Relaxed structures: P21/c La2Si2O7(011) on Fm-3m LiBr(110)

1 cell of La2Si2O7(011) on 4 of LiBr(110), with [100] along [001]; the film is strained by +0.4% and −2.5% in the plane and +1.1% along its normal. The learned potential PET-MAD placed the film on the substrate, for up to three pairs of terminations. DFT then relaxed up to 6 Å on each side of the interface, with the rest of the substrate held and the rest of the film rigid, and the same atoms of each slab alone.

The interface (40 Br, 24 La, 40 Li, 84 O and 24 Si atoms), relaxed in r2SCAN+rVV10:
212
Lattice="0 5.4416 0 -15.3912 0 0 0 0 56" pbc="T T F"
Br -13.459 5.436 7.599
Br -9.611 5.436 7.599
Br -5.763 5.436 7.599
Br -1.915 5.436 7.599
Li -13.464 2.721 7.972
Li -9.616 2.721 7.972
Li -5.769 2.721 7.972
Li -1.921 2.721 7.972
Li -15.38 0.007 9.371
Li -11.532 0.007 9.371
Li -7.684 0.007 9.371
Li -3.836 0.007 9.371
Br -15.388 2.724 9.598
Br -11.54 2.724 9.598
Br -7.692 2.724 9.598
Br -3.844 2.724 9.598
Br -13.468 5.437 11.482
Br -9.62 5.437 11.482
Br -5.772 5.437 11.482
Br -1.925 5.437 11.482
Li -13.466 2.723 11.569
Li -9.618 2.723 11.569
Li -5.771 2.723 11.569
Li -1.923 2.723 11.569
Li -11.543 0 13.392
Li -7.696 0 13.392
Li -3.848 0 13.392
Li 0 0 13.392
Br -11.543 2.721 13.392
Br -7.696 2.721 13.392
Br -3.848 2.721 13.392
Br 0 2.721 13.392
Br -13.467 0 15.316
Br -9.62 0 15.316
Br -5.772 0 15.316
Br -1.924 0 15.316
Li -13.467 2.721 15.316
Li -9.62 2.721 15.316
Li -5.772 2.721 15.316
Li -1.924 2.721 15.316
Li -11.543 0 17.239
Li -7.696 0 17.239
Li -3.848 0 17.239
Li 0 0 17.239
Br -11.543 2.721 17.239
Br -7.696 2.721 17.239
Br -3.848 2.721 17.239
Br 0 2.721 17.239
Br -13.467 0 19.163
Br -9.62 0 19.163
Br -5.772 0 19.163
Br -1.924 0 19.163
Li -13.467 2.721 19.163
Li -9.62 2.721 19.163
Li -5.772 2.721 19.163
Li -1.924 2.721 19.163
Br -7.711 2.701 20.96
Br -0.051 2.705 21.008
Li -3.946 5.397 20.984
Br -11.575 2.685 21.125
Br -3.849 2.675 21.107
Li -15.247 5.429 21.076
Li -7.909 5.424 21.203
Li -11.558 5.404 21.304
Li -13.499 2.721 22.844
Li -5.894 2.731 22.791
Li -1.962 2.678 22.809
Li -9.525 2.691 22.866
Br -5.777 5.376 22.863
Br -13.564 5.396 23.046
Br -9.708 5.378 23.038
Br -2.039 5.362 23.13
Li -4.08 0.182 24.521
Br -7.623 2.495 24.572
Br -0.097 2.54 24.566
Br -3.878 2.691 25.337
Li -0.625 5.026 25.26
Br -11.716 3.301 25.698
La -8.8 3.166 27.104
La -14.359 2.777 27.239
O -0.637 4.58 27.181
Li -11.589 5.407 27.378
O -1.018 1.699 27.818
O -13.181 0.882 27.916
O -8.011 5.276 27.866
O -6.953 2.5 28.102
Li -6.183 0.336 28.309
La -2.975 2.992 28.303
Si -0.965 0.181 28.395
O -9.961 1.617 28.534
O -10.338 4.481 28.615
Si -9.216 0.21 28.863
O -13.251 3.908 28.939
O -5.044 4.216 29.104
O -2.367 5.186 29.074
O -4.828 1.608 29.203
Si -13.577 0.034 29.251
Si -5.908 2.843 29.255
O -15.18 0.154 29.535
La -11.445 2.81 30.112
O -8.69 0.212 30.419
O -12.736 0.631 30.482
O -2.611 2.447 30.528
O -6.699 2.863 30.684
La -3.791 0.219 31.031
O -0.251 3.017 31.598
Si -9.55 0.095 31.789
O -10.592 4.296 31.755
Si -1.843 2.823 31.898
O -12.997 3.244 31.936
O -10.424 1.452 32.052
Si -6.183 2.842 32.205
O -5.145 1.602 32.528
Si -14.415 3.022 32.649
O -5.378 4.196 32.636
O -2.446 4.184 32.565
La -12.548 0.186 32.759
O -2.151 1.599 32.931
O -8.695 5.198 33.101
O -7.417 2.542 33.189
O -14.386 1.678 33.551
O -14.497 4.251 33.74
La -9.632 2.95 33.917
La -6.732 0.269 34.103
La -3.851 2.9 34.349
La -0.949 0.212 34.535
O -11.472 4.35 34.713
O -11.584 1.482 34.895
O -3.165 0.612 35.26
O -1.886 3.4 35.349
O -8.434 1.563 35.52
La -13.422 2.972 35.696
Si -11.549 0.135 35.81
O -8.175 4.416 35.835
O -5.205 4.408 35.819
O -5.428 1.55 35.902
Si -4.398 0.318 36.248
O -0.154 1.696 36.364
Si -8.739 0.33 36.534
O -12.918 5.295 36.599
Si -1.014 3.047 36.651
O -15.378 4.296 36.76
O -10.321 0.155 36.86
La -6.849 2.938 37.339
O -3.947 0.319 37.805
O -7.948 0.717 37.881
O -13.298 2.469 37.928
O -1.905 2.873 38.002
La -14.4 0.255 38.467
O -10.928 3.044 38.95
O -5.868 4.336 39.047
Si -4.838 0.143 39.156
O -8.331 3.341 39.202
Si -12.51 2.861 39.274
O -5.697 1.493 39.444
Si -1.457 2.873 39.56
O -0.424 1.643 39.906
Si -9.696 3.056 39.995
O -13.077 4.216 39.97
O -0.651 4.225 39.992
La -7.822 0.214 40.115
O -12.815 1.628 40.287
O -2.69 2.571 40.545
O -3.968 5.227 40.458
O -9.659 1.707 40.907
O -9.771 4.28 41.096
La -4.905 2.979 41.273
La -2.005 0.297 41.459
La -14.515 2.929 41.706
La -11.613 0.241 41.892
O -6.746 4.378 42.069
O -6.857 1.511 42.251
O -13.83 0.641 42.617
O -12.551 3.429 42.705
O -3.707 1.591 42.877
La -8.695 3.001 43.052
Si -6.823 0.164 43.167
O -3.449 4.445 43.191
O -0.479 4.437 43.175
O -0.702 1.579 43.259
Si -15.061 0.348 43.601
O -10.843 1.747 43.774
Si -4.027 0.353 43.877
O -8.235 5.403 43.876
Si -11.707 3.113 44.041
O -10.649 4.343 44.035
O -5.61 0.166 44.209
La -2.022 2.948 44.779
O -14.564 0.407 45.13
O -3.317 0.727 45.27
O -8.585 2.63 45.381
O -12.552 3.065 45.433
La -9.741 0.382 45.699
O -6.132 3.01 46.238
O -1.071 4.453 46.36
Si -0.076 0.287 46.484
Si -7.718 3.099 46.644
O -3.536 3.371 46.604
O -1.106 1.525 46.675
Si -11.945 3.105 46.977
O -11.006 1.778 47.093
O -8.008 4.655 47.069
O -11.228 4.543 47.179
Si -4.921 3.027 47.332
La -2.941 0.147 47.37
O -14.465 0.158 47.733
O -7.936 2.117 47.922
O -4.888 1.575 48.075
O -12.961 2.848 48.206
O -5.146 4.236 48.407
La -12.543 0.569 48.481
La -6.785 0.354 48.611

The strained slab of P21/c La2Si2O7(011) alone (24 La, 84 O and 24 Si atoms), relaxed in r2SCAN+rVV10:
132
Lattice="0 5.4416 0 -15.3912 0 0 0 0 34.56" pbc="T T F"
O -1.267 1.42 6.738
La -14.542 2.521 6.732
La -8.69 3.097 6.674
O -0.709 4.226 6.697
O -8.277 5.403 6.904
O -12.851 1.042 7.12
O -6.699 2.853 7.338
Si -0.972 0.086 7.63
La -2.907 2.98 7.738
O -9.924 1.656 8.027
O -10.264 4.336 8.023
O -13.319 3.935 8.057
Si -9.271 0.182 8.16
Si -13.364 0.093 8.334
O -14.977 0.557 8.403
O -4.693 1.579 8.486
Si -5.741 2.81 8.629
O -2.163 5.121 8.613
O -4.761 4.107 8.733
La -11.481 2.809 9.427
O -8.638 0.105 9.689
O -12.676 0.519 9.719
O -2.442 2.347 9.815
O -6.651 2.732 9.982
La -3.787 0.183 10.356
O -0.189 3.003 10.902
Si -9.501 0.046 11.072
O -10.567 4.261 11.081
Si -1.779 2.781 11.215
O -10.375 1.409 11.325
O -12.955 3.187 11.262
Si -6.144 2.798 11.515
O -5.102 1.575 11.877
O -2.404 4.13 11.871
O -5.341 4.157 11.94
Si -14.375 2.984 11.967
La -12.511 0.146 12.063
O -2.114 1.56 12.235
O -8.658 5.159 12.405
O -7.38 2.503 12.493
O -14.349 1.638 12.854
O -14.461 4.212 13.044
La -9.595 2.911 13.221
La -6.695 0.229 13.407
La -3.814 2.861 13.653
La -0.912 0.173 13.839
O -11.435 4.31 14.017
O -11.547 1.442 14.199
O -3.129 0.573 14.564
O -1.849 3.361 14.653
O -8.397 1.524 14.825
La -13.385 2.933 15
Si -11.513 0.096 15.114
O -8.138 4.377 15.139
O -5.169 4.369 15.123
O -5.391 1.511 15.206
Si -4.361 0.279 15.553
O -0.117 1.657 15.668
Si -8.702 0.291 15.838
O -12.881 5.255 15.902
Si -0.978 3.008 15.955
O -15.342 4.257 16.064
O -10.284 0.116 16.164
La -6.812 2.899 16.643
O -3.91 0.28 17.109
O -7.912 0.678 17.185
O -13.261 2.43 17.232
O -1.868 2.833 17.306
La -14.364 0.216 17.77
O -10.892 3.004 18.254
O -5.831 4.297 18.351
Si -4.802 0.104 18.46
O -8.294 3.301 18.506
Si -12.473 2.822 18.578
O -5.66 1.454 18.748
Si -1.42 2.834 18.864
O -0.387 1.604 19.21
Si -9.659 3.016 19.299
O -13.04 4.177 19.274
O -0.614 4.186 19.296
La -7.785 0.175 19.419
O -12.778 1.589 19.591
O -2.653 2.532 19.849
O -3.931 5.188 19.762
O -9.623 1.667 20.211
O -9.734 4.24 20.4
La -4.868 2.94 20.577
La -1.968 0.258 20.763
La -14.479 2.89 21.01
La -11.576 0.202 21.196
O -6.709 4.339 21.373
O -6.82 1.471 21.555
O -13.793 0.602 21.921
O -12.514 3.389 22.009
O -3.67 1.552 22.181
La -8.658 2.962 22.356
Si -6.786 0.124 22.471
O -3.412 4.406 22.495
O -0.442 4.398 22.479
O -0.665 1.54 22.563
Si -15.024 0.308 22.905
O -10.806 1.708 23.078
Si -3.99 0.314 23.181
O -8.198 5.364 23.18
Si -11.67 3.073 23.345
O -10.612 4.304 23.338
O -5.573 0.127 23.513
La -1.985 2.909 24.083
O -14.527 0.367 24.434
O -3.28 0.688 24.574
O -8.548 2.591 24.685
O -12.516 3.026 24.737
La -9.704 0.343 25.003
O -6.095 2.971 25.542
O -1.035 4.413 25.664
Si -0.04 0.248 25.788
Si -7.682 3.06 25.948
O -3.499 3.332 25.908
O -1.069 1.486 25.979
Si -11.908 3.066 26.281
O -10.969 1.739 26.397
O -7.971 4.616 26.372
O -11.191 4.504 26.483
Si -4.884 2.988 26.636
La -2.904 0.108 26.674
O -14.428 0.118 27.037
O -7.9 2.078 27.226
O -4.851 1.536 27.378
O -12.925 2.809 27.51
O -5.109 4.197 27.711
La -12.506 0.53 27.785
La -6.749 0.314 27.915
